Relaxed structures from a DFT study of I on O's site at the I2 stacking fault on (0001) in ZnO (P63mc)

They can include metastable forms and reference structures, such as a clean host or a free molecule. Learned potentials proposed many of the starting structures, and made any amorphous part.

A guest at one site (IO119Zn120, charge +1), relaxed in r2SCAN:
240
Lattice="9.7068 -5.6042 0 0 11.2085 0 -1.6178 -0.934 26.0828" pbc="T T T"
Zn 0.002 0 -0.002
O 4.853 -2.802 1.945
O 6.472 0 1.949
O 4.854 2.802 1.945
O 0.001 5.603 1.945
O 3.236 5.604 1.948
O 8.097 -2.804 1.966
O 0.001 0 1.977
O 3.231 -0.005 1.965
O 1.612 2.8 1.966
O 8.087 2.808 1.966
O 6.476 5.599 1.967
O 1.621 8.413 1.966
Zn 6.468 -3.734 2.558
Zn 1.616 -0.933 2.598
Zn 4.858 -0.938 2.565
Zn 8.09 -0.929 2.566
Zn 0.001 1.865 2.598
Zn 3.24 1.87 2.559
Zn 6.466 1.865 2.566
Zn 1.617 4.675 2.565
Zn 4.849 4.666 2.566
Zn 8.092 4.671 2.597
Zn 0.001 7.467 2.558
Zn 3.242 7.47 2.565
O 6.462 -3.73 4.535
O 4.863 -0.941 4.543
O 8.091 -0.923 4.543
O 3.246 1.874 4.535
O 6.462 1.863 4.543
O 1.618 4.681 4.543
O 4.845 4.663 4.543
O 0.001 7.46 4.535
O 3.246 7.467 4.543
O 1.613 -0.931 4.59
O 0.001 1.861 4.591
O 8.095 4.673 4.59
Zn 8.068 -2.789 5.138
Zn 3.259 0.011 5.138
Zn 1.64 2.816 5.138
Zn 8.089 2.776 5.137
Zn 6.449 5.616 5.137
Zn 1.62 8.381 5.137
Zn 4.852 -2.801 5.174
Zn 0.001 -0.001 5.215
Zn 6.472 -0.001 5.17
Zn 4.857 2.803 5.175
Zn 0.001 5.601 5.175
Zn 3.236 5.604 5.169
O 8.049 -2.779 7.118
O 3.277 0.024 7.118
O 6.472 -0.001 7.149
O 1.659 2.825 7.119
O 8.09 2.754 7.118
O 3.236 5.604 7.149
O 6.431 5.628 7.118
O 1.618 8.359 7.118
O 4.847 -2.798 7.155
O 4.861 2.806 7.156
O 0.001 5.596 7.155
O 0.001 -0.001 7.262
Zn 1.716 -0.991 7.647
Zn 0.001 1.98 7.647
Zn 7.992 4.614 7.646
Zn 6.462 -3.731 7.781
Zn 4.867 -0.936 7.777
Zn 8.085 -0.923 7.777
Zn 3.246 1.873 7.781
Zn 6.465 1.857 7.776
Zn 1.624 4.682 7.777
Zn 4.842 4.669 7.776
Zn 0.001 7.461 7.781
Zn 3.244 7.462 7.777
O 1.692 -0.976 9.643
Zn 0.001 0 9.628
O 0.001 1.952 9.644
O 8.017 4.628 9.643
O 6.481 -3.742 9.766
O 4.859 -0.94 9.756
O 8.093 -0.928 9.756
O 3.228 1.863 9.767
O 6.465 1.867 9.756
O 1.616 4.677 9.756
O 4.85 4.665 9.756
O 0.001 7.484 9.767
O 3.243 7.471 9.756
Zn 4.858 -2.805 10.382
Zn 8.091 -2.794 10.384
Zn 3.244 -0.005 10.384
Zn 6.472 0 10.365
Zn 1.618 2.811 10.383
Zn 4.851 2.8 10.382
Zn 8.082 2.799 10.383
Zn 0.001 5.609 10.382
Zn 3.236 5.604 10.365
Zn 6.465 5.599 10.384
Zn 1.627 8.404 10.384
I 0.001 -0.001 12.276
O 6.472 0 12.349
O 3.237 5.604 12.349
O 4.831 -2.789 12.372
O 8.027 -2.71 12.383
O 3.347 0.008 12.383
O 8.042 2.702 12.383
O 4.878 2.815 12.372
O 1.682 2.894 12.383
O 0.001 5.578 12.372
O 6.362 5.612 12.383
O 1.667 8.306 12.383
Zn 3.219 -1.858 13.023
Zn 6.39 -1.809 13.034
Zn 8.079 0.833 13.034
Zn 4.946 0.975 13.034
Zn 0.001 3.716 13.022
Zn 6.49 3.746 13.023
Zn 3.319 3.795 13.034
Zn 1.63 6.437 13.034
Zn 4.762 6.579 13.034
Zn 7.641 -4.411 13.219
Zn 2.067 1.193 13.219
Zn 0.001 8.821 13.22
O 3.222 -1.86 15.001
O 6.447 -1.861 15.012
O 8.096 0.909 15.012
O 4.873 0.952 15.012
O 0.001 3.72 15
O 3.261 3.743 15.012
O 6.486 3.744 15
O 1.613 6.512 15.012
O 4.835 6.556 15.012
O 8.027 -4.634 15.105
O 1.682 0.97 15.105
O 0.001 9.267 15.105
Zn 6.394 -3.692 15.745
Zn 8.084 -0.963 15.658
Zn 1.617 -0.933 15.668
Zn 4.832 -0.915 15.659
Zn 0.001 1.866 15.668
Zn 3.314 1.913 15.746
Zn 6.5 1.877 15.658
Zn 1.624 4.641 15.658
Zn 4.876 4.689 15.658
Zn 8.092 4.671 15.667
Zn 0.001 7.382 15.746
Zn 3.209 7.481 15.658
O 1.616 -0.933 17.632
O 4.849 -0.928 17.625
O 8.088 -0.942 17.624
O 0.001 1.865 17.632
O 6.48 1.87 17.624
O 1.621 4.662 17.625
O 4.86 4.676 17.624
O 8.092 4.671 17.632
O 3.228 7.474 17.624
O 6.454 -3.726 17.684
O 3.255 1.878 17.684
O 0.001 7.451 17.684
Zn 8.088 -4.67 18.273
Zn 3.234 -1.867 18.273
Zn 6.465 -1.85 18.29
Zn 1.62 0.935 18.273
Zn 4.875 0.931 18.291
Zn 8.077 0.918 18.29
Zn 0.001 3.733 18.273
Zn 6.475 3.738 18.272
Zn 3.244 3.755 18.291
Zn 1.632 6.522 18.291
Zn 4.834 6.535 18.29
Zn 0.001 9.338 18.273
O 8.09 -4.671 20.239
O 3.237 -1.869 20.238
O 1.619 0.934 20.24
O 0.001 3.736 20.238
O 6.472 3.736 20.237
O 0.001 9.34 20.239
O 6.471 -1.863 20.251
O 4.86 0.933 20.251
O 8.086 0.93 20.251
O 3.239 3.741 20.251
O 1.623 6.534 20.252
O 4.849 6.537 20.251
Zn 6.472 -3.737 20.872
Zn 1.617 -0.934 20.873
Zn 4.85 -0.935 20.883
Zn 8.093 -0.937 20.885
Zn 0.001 1.866 20.873
Zn 3.237 1.868 20.873
Zn 6.475 1.873 20.885
Zn 1.616 4.666 20.884
Zn 4.86 4.67 20.885
Zn 8.091 4.67 20.874
Zn 0.001 7.473 20.872
Zn 3.235 7.476 20.885
O 6.473 -3.738 22.842
O 1.616 -0.935 22.842
O 4.853 -0.934 22.849
O -0.001 1.866 22.842
O 3.235 1.867 22.843
O 1.618 4.668 22.85
O 8.09 4.67 22.842
O 0 7.474 22.842
O 8.091 -0.934 22.852
O 6.474 1.871 22.851
O 4.858 4.67 22.851
O 3.237 7.473 22.852
Zn 8.09 -4.672 23.473
Zn 3.232 -1.866 23.473
Zn 6.471 -1.872 23.47
Zn 1.617 0.933 23.471
Zn 4.855 0.936 23.47
Zn 8.091 0.936 23.476
Zn 0.001 3.731 23.473
Zn 3.239 3.735 23.471
Zn 6.476 3.738 23.481
Zn 1.615 6.539 23.47
Zn 4.857 6.538 23.476
Zn -0.001 9.341 23.473
O 8.09 -4.674 25.446
O 3.232 -1.865 25.444
O 6.471 -1.873 25.442
O 1.615 0.932 25.445
O 4.858 0.935 25.442
O 8.09 0.937 25.448
O 0.001 3.731 25.444
O 3.24 3.738 25.442
O 1.614 6.539 25.442
O 4.857 6.537 25.448
O -0.003 9.342 25.446
O 6.476 3.738 25.452
Zn 6.476 -3.738 26.071
Zn 1.615 -0.936 26.07
Zn 4.854 -0.934 26.057
Zn 8.089 -0.936 26.054
Zn -0.002 1.865 26.07
Zn 3.236 1.868 26.054
Zn 6.472 1.871 26.071
Zn 1.619 4.67 26.057
Zn 4.857 4.668 26.071
Zn 0.001 7.476 26.071
Zn 3.235 7.472 26.054

A guest at one site (IO119Zn120, charge +1), relaxed in r2SCAN:
240
Lattice="9.7068 -5.6042 0 0 11.2085 0 -1.6178 -0.934 26.0828" pbc="T T T"
Zn 4.854 -2.799 0.006
Zn 8.092 -2.805 0.006
Zn 0.003 0.002 0.007
Zn 3.236 0.001 0.007
Zn 6.468 0.001 0.001
Zn 1.619 2.801 0.007
Zn 4.852 2.801 0.002
Zn 8.087 2.801 0.006
Zn 0.004 5.603 0.006
Zn 3.235 5.601 0.001
Zn 6.469 5.603 0.006
Zn 1.617 8.41 0.006
O 4.855 -2.8 1.976
O 8.092 -2.804 1.976
O 0.001 0.001 1.979
O 3.236 0.001 1.979
O 6.47 0 1.972
O 1.619 2.802 1.979
O 4.851 2.801 1.972
O 8.088 2.803 1.976
O 0.002 5.604 1.976
O 3.235 5.603 1.972
O 6.471 5.603 1.976
O 1.618 8.41 1.976
Zn 6.472 -3.736 2.593
Zn 1.618 -0.933 2.602
Zn 4.854 -0.934 2.6
Zn 8.089 -0.934 2.59
Zn 0.001 1.868 2.602
Zn 3.236 1.868 2.602
Zn 6.469 1.868 2.592
Zn 1.619 4.671 2.6
Zn 4.852 4.669 2.592
Zn 8.089 4.67 2.599
Zn 0 7.473 2.593
Zn 3.236 7.472 2.59
O 6.474 -3.736 4.566
O 1.619 -0.934 4.579
O 4.856 -0.935 4.576
O 8.09 -0.935 4.564
O 0 1.869 4.579
O 3.237 1.869 4.578
O 6.469 1.868 4.565
O 1.619 4.673 4.576
O 4.852 4.669 4.565
O 8.087 4.669 4.575
O 0.001 7.474 4.566
O 3.235 7.474 4.564
Zn 4.855 -2.808 5.182
Zn 8.085 -2.799 5.187
Zn -0.002 -0.001 5.187
Zn 3.239 -0.001 5.188
Zn 6.478 0.002 5.183
Zn 1.619 2.805 5.188
Zn 4.858 2.805 5.188
Zn 8.088 2.796 5.182
Zn -0.005 5.608 5.182
Zn 3.241 5.609 5.183
Zn 6.466 5.606 5.182
Zn 1.619 8.401 5.187
O 4.857 -2.816 7.159
O 8.082 -2.798 7.166
O -0.007 -0.004 7.172
O 3.243 -0.004 7.172
O 6.486 0.004 7.159
O 1.618 2.81 7.172
O 4.861 2.806 7.167
O 8.086 2.788 7.159
O -0.01 5.614 7.159
O 3.247 5.615 7.159
O 6.457 5.608 7.159
O 1.618 8.398 7.166
Zn 4.877 -0.947 7.741
Zn 1.618 4.697 7.742
Zn 8.066 4.657 7.741
Zn 6.473 -3.74 7.791
Zn 1.618 -0.943 7.759
Zn 8.094 -0.934 7.792
Zn -0.007 1.873 7.759
Zn 3.244 1.873 7.759
Zn 6.47 1.864 7.792
Zn 4.85 4.671 7.792
Zn -0.002 7.476 7.791
Zn 3.238 7.476 7.792
O 4.907 -0.965 9.72
O 1.618 -0.931 9.748
O 0.003 1.867 9.748
O 3.234 1.867 9.749
O 8.036 4.64 9.719
O 1.618 4.732 9.72
O 6.487 -3.748 9.774
O 8.108 -0.941 9.775
O 6.457 1.856 9.775
O 4.836 4.663 9.775
O -0.002 7.492 9.774
O 3.239 7.492 9.775
Zn -0.06 -0.035 10.253
Zn 3.297 -0.035 10.253
Zn 1.618 2.873 10.253
Zn 4.872 -2.81 10.388
Zn 8.097 -2.806 10.398
Zn 6.488 -0.011 10.388
Zn 4.846 2.798 10.399
Zn 8.072 2.794 10.388
Zn 0.002 5.624 10.388
Zn 3.234 5.624 10.389
Zn 6.456 5.593 10.388
Zn 1.618 8.415 10.398
O -0.059 -0.034 12.258
O 3.295 -0.034 12.259
Zn 1.618 0.934 12.35
O 1.618 2.871 12.259
O 4.866 -2.799 12.376
O 8.102 -2.809 12.393
O 6.475 -0.012 12.376
O 4.841 2.795 12.394
O 8.077 2.805 12.376
O 0.009 5.614 12.376
O 3.227 5.613 12.376
O 6.468 5.592 12.376
O 1.618 8.421 12.393
Zn 8.081 -4.679 12.999
Zn 3.248 -1.87 12.999
Zn 6.48 -1.873 13.011
Zn 4.861 0.925 12.999
Zn 8.089 0.934 12.975
Zn 0.004 3.748 12.999
Zn 3.232 3.748 12.999
Zn 6.463 3.731 13.011
Zn 1.618 6.549 13.011
Zn 4.854 6.538 12.975
Zn -0.011 9.338 12.999
I 1.618 0.934 14.942
O 7.979 -4.668 14.999
O 3.289 -1.965 15
O 6.452 -1.857 15.004
O 4.964 0.936 15
O 8.089 0.934 14.96
O 6.491 3.747 15.004
O -0.057 3.83 14.999
O 3.293 3.83 15
O 1.618 6.516 15.004
O 4.854 6.538 14.96
O -0.053 9.244 14.999
Zn 6.378 -3.704 15.651
Zn 4.837 -0.924 15.655
Zn 8.014 -0.869 15.651
Zn 6.565 1.901 15.651
Zn 1.618 4.651 15.655
Zn 4.928 4.735 15.651
Zn 8.106 4.68 15.654
Zn -0.018 7.375 15.651
Zn 3.254 7.375 15.651
Zn 1.618 -1.475 15.838
Zn -0.469 2.139 15.839
Zn 3.705 2.139 15.839
O 6.464 -3.734 17.624
O 4.852 -0.933 17.629
O 8.084 -0.929 17.624
O 6.479 1.87 17.624
O 1.618 4.668 17.629
O 4.859 4.675 17.624
O 8.091 4.671 17.629
O -0.002 7.465 17.624
O 3.237 7.465 17.624
O 1.618 -0.998 17.715
O -0.056 1.9 17.715
O 3.291 1.9 17.715
Zn 1.618 0.934 18.231
Zn 8.046 -4.695 18.327
Zn 3.279 -1.893 18.327
Zn 6.473 -1.869 18.277
Zn 4.897 0.909 18.327
Zn 8.089 0.934 18.289
Zn 6.47 3.735 18.277
Zn 0 3.786 18.327
Zn 3.236 3.786 18.327
Zn 1.618 6.54 18.277
Zn 4.854 6.538 18.289
Zn -0.043 9.315 18.327
O 6.473 -1.869 20.241
O 1.618 0.934 20.205
O 8.089 0.934 20.248
O 6.47 3.736 20.241
O 1.618 6.54 20.242
O 4.854 6.538 20.248
O 8.078 -4.677 20.277
O 3.247 -1.875 20.277
O 4.865 0.928 20.277
O 0 3.749 20.277
O 3.236 3.749 20.277
O -0.011 9.334 20.277
Zn 6.464 -3.729 20.903
Zn 1.618 -0.927 20.875
Zn 4.863 -0.94 20.913
Zn 8.079 -0.931 20.902
Zn 0.006 1.864 20.875
Zn 3.229 1.864 20.875
Zn 6.479 1.875 20.902
Zn 1.618 4.682 20.913
Zn 4.864 4.673 20.902
Zn 8.079 4.665 20.913
Zn 0.002 7.463 20.903
Zn 3.234 7.462 20.902
O 1.618 -0.931 22.843
O 0.002 1.866 22.843
O 3.233 1.866 22.844
O 6.469 -3.734 22.863
O 4.856 -0.936 22.871
O 8.086 -0.933 22.863
O 6.474 1.871 22.863
O 1.618 4.673 22.871
O 4.857 4.671 22.863
O 8.087 4.669 22.871
O 0.001 7.469 22.863
O 3.235 7.469 22.863
Zn 8.093 -4.667 23.49
Zn 3.23 -1.867 23.488
Zn 6.472 -1.869 23.504
Zn 1.617 0.934 23.487
Zn 4.85 0.938 23.488
Zn 8.089 0.934 23.499
Zn -0.002 3.731 23.488
Zn 3.238 3.731 23.488
Zn 6.471 3.736 23.505
Zn 1.618 6.539 23.504
Zn 4.854 6.538 23.499
Zn 0.005 9.342 23.49
O 8.092 -4.67 25.458
O 3.233 -1.867 25.456
O 6.472 -1.869 25.468
O 1.617 0.933 25.454
O 4.852 0.935 25.456
O 8.089 0.934 25.464
O 0 3.733 25.456
O 3.236 3.734 25.456
O 6.472 3.737 25.468
O 1.618 6.539 25.468
O 4.854 6.538 25.464
O 0.002 9.342 25.458

A guest at one site (IO119Zn120, charge +1), relaxed in r2SCAN:
240
Lattice="9.7068 -5.6042 0 0 11.2085 0 -1.6178 -0.934 26.0828" pbc="T T T"
O 4.852 -2.816 1.941
O 8.08 -2.795 1.94
O -0.009 -0.007 1.931
O 6.481 -0.006 1.93
O 8.099 2.809 1.94
O -0.011 5.608 1.941
O 3.236 5.614 1.93
O 6.483 5.608 1.941
O 1.62 8.393 1.94
O 3.236 0.003 1.984
O 1.622 2.799 1.984
O 4.85 2.799 1.983
Zn 1.596 -0.95 2.533
Zn 4.876 -0.949 2.534
Zn -0.023 1.855 2.534
Zn 6.495 1.855 2.533
Zn 1.617 4.695 2.533
Zn 4.855 4.695 2.533
Zn 6.472 -3.737 2.567
Zn 8.09 -0.935 2.574
Zn 3.236 1.867 2.6
Zn 8.089 4.669 2.574
Zn 0 7.471 2.567
Zn 3.236 7.472 2.574
O 6.472 -3.737 4.547
O 1.577 -0.96 4.513
O 4.896 -0.96 4.514
O -0.042 1.844 4.514
O 6.515 1.844 4.514
O 1.617 4.718 4.513
O 4.855 4.718 4.514
O 0.001 7.472 4.547
O 8.092 -0.936 4.556
O 3.236 1.867 4.641
O 8.088 4.668 4.556
O 3.236 7.474 4.555
Zn 3.236 -0.109 5.033
Zn 1.525 2.855 5.033
Zn 4.947 2.855 5.033
Zn 4.858 -2.816 5.173
Zn 8.077 -2.8 5.173
Zn -0.003 -0.003 5.184
Zn 6.476 -0.003 5.184
Zn 8.103 2.804 5.173
Zn -0.008 5.613 5.173
Zn 3.236 5.608 5.184
Zn 6.481 5.613 5.173
Zn 1.615 8.393 5.173
O 3.236 -0.081 7.026
Zn 3.236 1.867 7.034
O 1.549 2.841 7.026
O 4.923 2.841 7.026
O 4.847 -2.816 7.153
O 8.082 -2.791 7.153
O 0.027 0.014 7.172
O 6.445 0.014 7.173
O 8.097 2.813 7.153
O -0.014 5.604 7.153
O 3.236 5.573 7.172
O 6.486 5.604 7.153
O 1.625 8.392 7.153
Zn 6.472 -3.737 7.76
Zn 1.636 -0.949 7.779
Zn 4.836 -0.949 7.779
Zn 8.073 -0.925 7.775
Zn -0.002 1.889 7.778
Zn 6.475 1.889 7.779
Zn 1.598 4.661 7.779
Zn 4.875 4.661 7.779
Zn 8.107 4.679 7.775
Zn 0.001 7.471 7.761
Zn 3.236 7.451 7.775
O 6.472 -3.737 9.739
I 3.236 1.867 9.68
O 0.001 7.471 9.74
O 1.584 -1.039 9.773
O 4.889 -1.04 9.773
O 8.056 -0.915 9.761
O -0.107 1.889 9.773
O 6.58 1.889 9.773
O 8.124 4.689 9.761
O 1.545 4.751 9.773
O 4.927 4.751 9.773
O 3.236 7.432 9.761
Zn 4.861 -2.909 10.421
Zn 7.995 -2.756 10.42
Zn 0.032 0.017 10.397
Zn 6.44 0.017 10.397
Zn 8.184 2.848 10.421
Zn 3.236 5.566 10.398
Zn -0.087 5.661 10.421
Zn 6.56 5.661 10.42
Zn 1.613 8.3 10.421
Zn 3.236 -0.518 10.632
Zn 1.17 3.06 10.632
Zn 5.303 3.06 10.632
O 4.846 -2.83 12.399
O 8.069 -2.783 12.399
O 0.021 0.011 12.379
O 6.451 0.011 12.379
O 8.109 2.822 12.399
O -0.027 5.611 12.4
O 3.236 5.58 12.38
O 6.499 5.611 12.399
O 1.625 8.378 12.4
O 3.236 -0.075 12.512
O 1.554 2.838 12.512
O 4.917 2.838 12.512
Zn 8.116 -4.652 13.041
Zn 6.441 -1.855 13.041
Zn 8.062 0.953 13.041
Zn 1.615 6.505 13.041
Zn 4.857 6.505 13.041
Zn 0.03 9.353 13.041
Zn 3.236 -1.965 13.143
Zn 1.618 0.933 13.071
Zn 4.854 0.933 13.072
Zn 3.236 3.736 13.071
Zn -0.083 3.784 13.143
Zn 6.554 3.784 13.143
O 8.098 -4.664 15.012
O 6.46 -1.865 15.012
O 1.618 0.933 15.039
O 4.853 0.933 15.039
O 8.08 0.941 15.013
O 3.236 3.735 15.039
O 1.616 6.526 15.012
O 4.856 6.526 15.013
O 0.011 9.343 15.012
O 3.236 -1.896 15.084
O -0.024 3.749 15.084
O 6.495 3.749 15.084
Zn 6.472 -3.737 15.652
Zn 1.619 -0.934 15.681
Zn 4.852 -0.934 15.682
Zn 8.056 -0.916 15.687
Zn 0.002 1.868 15.681
Zn 3.235 1.867 15.681
Zn 6.47 1.868 15.682
Zn 1.618 4.668 15.682
Zn 4.853 4.668 15.682
Zn 8.122 4.688 15.687
Zn 3.235 7.434 15.687
Zn 0 7.472 15.652
O 6.472 -3.737 17.621
O 1.618 -0.934 17.644
O 4.854 -0.935 17.644
O 8.08 -0.93 17.647
O 0.001 1.867 17.644
O 3.235 1.867 17.643
O 6.471 1.867 17.645
O 1.618 4.669 17.644
O 4.853 4.669 17.645
O 8.098 4.675 17.647
O 0.001 7.472 17.621
O 3.235 7.461 17.647
Zn 8.087 -4.665 18.276
Zn 3.235 -1.873 18.27
Zn 6.467 -1.874 18.277
Zn 1.618 0.933 18.279
Zn 4.853 0.933 18.278
Zn 8.092 0.939 18.275
Zn -0.004 3.737 18.27
Zn 3.235 3.735 18.278
Zn 6.476 3.738 18.27
Zn 1.611 6.536 18.277
Zn 4.86 6.537 18.275
Zn 0.004 9.335 18.276
O 8.09 -4.669 20.243
O 3.235 -1.869 20.239
O 6.469 -1.87 20.244
O 1.618 0.933 20.246
O 4.852 0.933 20.245
O 8.091 0.935 20.241
O 0 3.734 20.239
O 3.235 3.734 20.245
O 6.475 3.737 20.24
O 1.616 6.536 20.244
O 4.856 6.538 20.241
O 0.003 9.339 20.243
Zn 6.473 -3.738 20.872
Zn 1.62 -0.934 20.873
Zn 4.851 -0.935 20.87
Zn 8.09 -0.935 20.864
Zn 0.002 1.868 20.873
Zn 3.235 1.866 20.875
Zn 6.471 1.868 20.865
Zn 1.616 4.667 20.871
Zn 4.854 4.668 20.865
Zn 8.092 4.671 20.869
Zn 0 7.473 20.872
Zn 3.236 7.472 20.864
O 6.474 -3.74 22.841
O 1.618 -0.932 22.845
O 4.851 -0.934 22.843
O 8.093 -0.936 22.836
O 0.003 1.866 22.845
O 3.233 1.865 22.847
O 6.469 1.865 22.837
O 1.618 4.666 22.843
O 4.85 4.668 22.837
O 8.093 4.671 22.842
O -0.001 7.475 22.841
O 3.237 7.475 22.836
Zn 6.471 3.735 23.45
Zn 8.092 -4.67 23.467
Zn 3.233 -1.869 23.467
Zn 6.473 -1.869 23.451
Zn 1.618 0.933 23.477
Zn 4.852 0.935 23.466
Zn 8.088 0.933 23.454
Zn -0.001 3.733 23.467
Zn 3.237 3.733 23.466
Zn 1.619 6.538 23.451
Zn 4.853 6.537 23.455
Zn 0.003 9.341 23.467
O 8.093 -4.666 25.445
O 3.23 -1.869 25.444
O 6.472 -1.869 25.424
O 4.85 0.938 25.444
O 8.089 0.933 25.428
O -0.002 3.73 25.444
O 3.239 3.73 25.444
O 6.471 3.735 25.423
O 1.619 6.538 25.424
O 4.854 6.537 25.429
O 0.007 9.34 25.445
O 1.618 0.933 25.456
Zn 6.467 -3.733 26.046
Zn 4.858 -0.937 26.037
Zn 8.083 -0.933 26.046
Zn 6.476 1.871 26.046
Zn 1.618 4.674 26.037
Zn 4.86 4.671 26.046
Zn 8.085 4.667 26.037
Zn 0.002 7.465 26.045
Zn 3.235 7.465 26.046
Zn 1.618 -0.933 26.075
Zn 0.002 1.866 26.074
Zn 3.235 1.866 26.074
